Relaxed structures from a DFT study of CH2CO adsorbed on Mo(110)

They can include metastable forms and reference structures, such as a clean host or a free molecule. Learned potentials proposed many of the starting structures, and made any amorphous part.

A slab (C2H2Mo64O), relaxed in rev-vdW-DF2 with the first 32 atoms held:
69
Lattice="10.9074 0 0 -3.6358 10.2836 0 0 0 22.5" pbc="T T F"
Mo 0 0 6
Mo 2.727 0 6
Mo 5.454 0 6
Mo 8.181 0 6
Mo -0.909 2.571 6
Mo 1.818 2.571 6
Mo 4.545 2.571 6
Mo 7.272 2.571 6
Mo -1.818 5.142 6
Mo 0.909 5.142 6
Mo 3.636 5.142 6
Mo 6.363 5.142 6
Mo -2.727 7.713 6
Mo 0 7.713 6
Mo 2.727 7.713 6
Mo 5.454 7.713 6
Mo 0.909 1.285 8.226
Mo 3.636 1.285 8.226
Mo 6.363 1.285 8.226
Mo 9.089 1.285 8.226
Mo 0 3.856 8.226
Mo 2.727 3.856 8.226
Mo 5.454 3.856 8.226
Mo 8.181 3.856 8.226
Mo -0.909 6.427 8.226
Mo 1.818 6.427 8.226
Mo 4.545 6.427 8.226
Mo 7.272 6.427 8.226
Mo -1.818 8.998 8.226
Mo 0.909 8.998 8.226
Mo 3.636 8.998 8.226
Mo 6.363 8.998 8.226
Mo 1.792 2.535 10.409
Mo 0 7.71 10.447
Mo 5.462 7.723 10.447
Mo 5.451 0.004 10.453
Mo 4.529 2.574 10.471
Mo 7.268 2.573 10.451
Mo 9.998 2.567 10.457
Mo -1.812 5.144 10.457
Mo 0.918 5.133 10.478
Mo 3.637 5.149 10.498
Mo 6.356 5.148 10.476
Mo -2.725 7.71 10.464
Mo 2.737 7.701 10.485
Mo -0.913 10.282 10.457
Mo 4.542 10.28 10.469
Mo 7.263 10.272 10.462
Mo 0.916 1.293 12.593
Mo 3.625 1.319 12.6
Mo 6.354 1.314 12.61
Mo 9.1 1.29 12.591
Mo 5.577 3.806 12.645
Mo 0.015 3.857 12.607
Mo 8.219 3.86 12.598
Mo -0.885 6.423 12.613
Mo 7.262 6.439 12.588
Mo -1.813 9.002 12.588
Mo 0.912 9.006 12.595
Mo 3.656 9.033 12.569
Mo 6.366 8.995 12.603
Mo 2.719 3.827 12.659
Mo 4.55 6.37 12.715
Mo 1.715 6.525 12.687
C 3.533 5.052 14.212
O 3.014 6.327 14.343
C 4.891 4.973 14.666
H 5.307 3.95 14.834
H 5.289 5.695 15.388

A slab (C2H2Mo64O), relaxed in rev-vdW-DF2 with the first 32 atoms held:
69
Lattice="10.9074 0 0 -3.6358 10.2836 0 0 0 22.5" pbc="T T F"
Mo 0 0 6
Mo 2.727 0 6
Mo 5.454 0 6
Mo 8.181 0 6
Mo -0.909 2.571 6
Mo 1.818 2.571 6
Mo 4.545 2.571 6
Mo 7.272 2.571 6
Mo -1.818 5.142 6
Mo 0.909 5.142 6
Mo 3.636 5.142 6
Mo 6.363 5.142 6
Mo -2.727 7.713 6
Mo 0 7.713 6
Mo 2.727 7.713 6
Mo 5.454 7.713 6
Mo 0.909 1.285 8.226
Mo 3.636 1.285 8.226
Mo 6.363 1.285 8.226
Mo 9.089 1.285 8.226
Mo 0 3.856 8.226
Mo 2.727 3.856 8.226
Mo 5.454 3.856 8.226
Mo 8.181 3.856 8.226
Mo -0.909 6.427 8.226
Mo 1.818 6.427 8.226
Mo 4.545 6.427 8.226
Mo 7.272 6.427 8.226
Mo -1.818 8.998 8.226
Mo 0.909 8.998 8.226
Mo 3.636 8.998 8.226
Mo 6.363 8.998 8.226
Mo 0.023 0.018 10.435
Mo 3.599 5.104 10.401
Mo 1.811 2.563 10.46
Mo 4.547 2.561 10.461
Mo 7.269 2.572 10.452
Mo 9.994 2.579 10.465
Mo 0.899 5.144 10.461
Mo 6.344 5.146 10.467
Mo 9.069 5.16 10.476
Mo -2.727 7.72 10.467
Mo 0.005 7.716 10.462
Mo 2.741 7.7 10.48
Mo 5.467 7.71 10.477
Mo -0.899 10.281 10.464
Mo 1.833 10.27 10.466
Mo 4.559 10.272 10.476
Mo 0.923 1.29 12.594
Mo 3.639 1.287 12.594
Mo 6.401 1.263 12.595
Mo 9.092 1.351 12.58
Mo 5.448 3.849 12.589
Mo 0.011 3.859 12.6
Mo 2.711 3.86 12.583
Mo 8.159 3.882 12.597
Mo 4.512 6.332 12.612
Mo -0.91 6.444 12.606
Mo 1.797 6.425 12.61
Mo -1.823 9.01 12.6
Mo 0.953 8.992 12.599
Mo 6.435 9.043 12.618
Mo 7.29 6.448 12.748
Mo 3.657 9.037 12.692
C 5.541 7.248 14.206
O 5.187 8.606 14.245
C 6.618 6.809 14.998
H 6.643 5.767 15.323
H 7.15 7.529 15.63

A slab (C2H2Mo64O), relaxed in rev-vdW-DF2 with the first 32 atoms held:
69
Lattice="10.9074 0 0 -3.6358 10.2836 0 0 0 22.5" pbc="T T F"
Mo 0 0 6
Mo 2.727 0 6
Mo 5.454 0 6
Mo 8.181 0 6
Mo -0.909 2.571 6
Mo 1.818 2.571 6
Mo 4.545 2.571 6
Mo 7.272 2.571 6
Mo -1.818 5.142 6
Mo 0.909 5.142 6
Mo 3.636 5.142 6
Mo 6.363 5.142 6
Mo -2.727 7.713 6
Mo 0 7.713 6
Mo 2.727 7.713 6
Mo 5.454 7.713 6
Mo 0.909 1.285 8.226
Mo 3.636 1.285 8.226
Mo 6.363 1.285 8.226
Mo 9.089 1.285 8.226
Mo 0 3.856 8.226
Mo 2.727 3.856 8.226
Mo 5.454 3.856 8.226
Mo 8.181 3.856 8.226
Mo -0.909 6.427 8.226
Mo 1.818 6.427 8.226
Mo 4.545 6.427 8.226
Mo 7.272 6.427 8.226
Mo -1.818 8.998 8.226
Mo 0.909 8.998 8.226
Mo 3.636 8.998 8.226
Mo 6.363 8.998 8.226
Mo 0.919 5.172 10.438
Mo 4.531 10.247 10.43
Mo 2.714 0.012 10.462
Mo 5.445 0.002 10.466
Mo 10.9 0.007 10.477
Mo -0.902 2.591 10.472
Mo 1.802 2.584 10.482
Mo 4.552 2.57 10.455
Mo 7.285 2.557 10.465
Mo -1.811 5.143 10.472
Mo 3.64 5.14 10.465
Mo 6.379 5.133 10.465
Mo -2.725 7.719 10.46
Mo -0.005 7.725 10.463
Mo 2.726 7.71 10.461
Mo 5.458 7.702 10.457
Mo 9 1.167 12.595
Mo 3.609 1.312 12.602
Mo 6.338 1.299 12.602
Mo 5.511 3.848 12.595
Mo 2.762 3.876 12.575
Mo -0.893 6.436 12.596
Mo 1.81 6.435 12.598
Mo 4.543 6.419 12.604
Mo 7.27 6.448 12.601
Mo 6.377 8.946 12.618
Mo -1.848 9.043 12.606
Mo 0.908 8.999 12.594
Mo 3.633 8.953 12.574
Mo 0.932 1.287 12.672
Mo 0.012 3.948 12.664
Mo 8.247 3.857 12.682
O -0.08 2.548 14.197
C 9.414 2.677 14.187
C 8.743 1.719 14.958
H 7.698 1.868 15.229
H 9.321 1.033 15.589

A slab (C2H2Mo64O), relaxed in rev-vdW-DF2 with the first 32 atoms held:
69
Lattice="10.9074 0 0 -3.6358 10.2836 0 0 0 22.5" pbc="T T F"
Mo 0 0 6
Mo 2.727 0 6
Mo 5.454 0 6
Mo 8.181 0 6
Mo -0.909 2.571 6
Mo 1.818 2.571 6
Mo 4.545 2.571 6
Mo 7.272 2.571 6
Mo -1.818 5.142 6
Mo 0.909 5.142 6
Mo 3.636 5.142 6
Mo 6.363 5.142 6
Mo -2.727 7.713 6
Mo 0 7.713 6
Mo 2.727 7.713 6
Mo 5.454 7.713 6
Mo 0.909 1.285 8.226
Mo 3.636 1.285 8.226
Mo 6.363 1.285 8.226
Mo 9.089 1.285 8.226
Mo 0 3.856 8.226
Mo 2.727 3.856 8.226
Mo 5.454 3.856 8.226
Mo 8.181 3.856 8.226
Mo -0.909 6.427 8.226
Mo 1.818 6.427 8.226
Mo 4.545 6.427 8.226
Mo 7.272 6.427 8.226
Mo -1.818 8.998 8.226
Mo 0.909 8.998 8.226
Mo 3.636 8.998 8.226
Mo 6.363 8.998 8.226
Mo 1.803 2.546 10.427
Mo 5.475 7.754 10.411
Mo 0.004 0.009 10.463
Mo 2.729 0.001 10.466
Mo 8.177 0.006 10.461
Mo 4.536 2.573 10.466
Mo 7.252 2.582 10.469
Mo 9.991 2.574 10.464
Mo -1.817 5.143 10.455
Mo 0.919 5.136 10.473
Mo 3.649 5.124 10.473
Mo 6.353 5.149 10.469
Mo -2.723 7.714 10.465
Mo 0.014 7.708 10.466
Mo 2.741 7.706 10.475
Mo 1.819 10.278 10.46
Mo 0.917 1.294 12.596
Mo 3.622 1.295 12.585
Mo 6.347 1.289 12.597
Mo 9.091 1.277 12.595
Mo -0.024 3.846 12.591
Mo 2.694 3.881 12.621
Mo 8.164 3.87 12.596
Mo -0.91 6.414 12.602
Mo 7.275 6.446 12.596
Mo 4.589 6.462 12.601
Mo -1.818 9.007 12.592
Mo 0.916 8.986 12.607
Mo 3.639 8.984 12.602
Mo 6.348 9.009 12.589
Mo 1.744 6.423 12.675
Mo 5.532 3.798 12.807
C 4.158 5.106 14.209
C 2.737 5.109 14.537
O 4.999 4.217 14.733
H 2.32 6.148 14.712
H 2.384 4.465 15.357

A slab (C2H2Mo64O), relaxed in rev-vdW-DF2 with the first 32 atoms held:
69
Lattice="10.9074 0 0 -3.6358 10.2836 0 0 0 22.5" pbc="T T F"
Mo 0 0 6
Mo 2.727 0 6
Mo 5.454 0 6
Mo 8.181 0 6
Mo -0.909 2.571 6
Mo 1.818 2.571 6
Mo 4.545 2.571 6
Mo 7.272 2.571 6
Mo -1.818 5.142 6
Mo 0.909 5.142 6
Mo 3.636 5.142 6
Mo 6.363 5.142 6
Mo -2.727 7.713 6
Mo 0 7.713 6
Mo 2.727 7.713 6
Mo 5.454 7.713 6
Mo 0.909 1.285 8.226
Mo 3.636 1.285 8.226
Mo 6.363 1.285 8.226
Mo 9.089 1.285 8.226
Mo 0 3.856 8.226
Mo 2.727 3.856 8.226
Mo 5.454 3.856 8.226
Mo 8.181 3.856 8.226
Mo -0.909 6.427 8.226
Mo 1.818 6.427 8.226
Mo 4.545 6.427 8.226
Mo 7.272 6.427 8.226
Mo -1.818 8.998 8.226
Mo 0.909 8.998 8.226
Mo 3.636 8.998 8.226
Mo 6.363 8.998 8.226
Mo 7.302 2.596 10.429
Mo -0.025 7.693 10.438
Mo 8.172 0.005 10.477
Mo -0.898 2.57 10.457
Mo 1.832 2.558 10.466
Mo 4.562 2.563 10.465
Mo -1.816 5.143 10.461
Mo 0.912 5.138 10.465
Mo 3.639 5.135 10.455
Mo 6.358 5.15 10.466
Mo 2.709 7.723 10.481
Mo 5.438 7.721 10.462
Mo 8.168 7.713 10.463
Mo -0.908 10.277 10.472
Mo 1.802 10.271 10.472
Mo 7.266 10.28 10.46
Mo 0.889 1.28 12.601
Mo 9.143 1.289 12.618
Mo 6.445 1.409 12.595
Mo 2.754 3.804 12.595
Mo 0.007 3.86 12.604
Mo 5.433 3.876 12.601
Mo 8.222 3.875 12.574
Mo -0.92 6.432 12.598
Mo 1.812 6.387 12.574
Mo 4.511 6.443 12.602
Mo 7.27 6.428 12.594
Mo -1.821 8.98 12.596
Mo 6.31 9.011 12.606
Mo 3.659 1.222 12.682
Mo 0.826 8.956 12.663
Mo 3.641 8.976 12.673
C 5.16 0.513 14.186
O 2.114 9.505 14.197
C 5.84 1.462 14.96
H 5.355 2.4 15.231
H 6.677 1.142 15.593
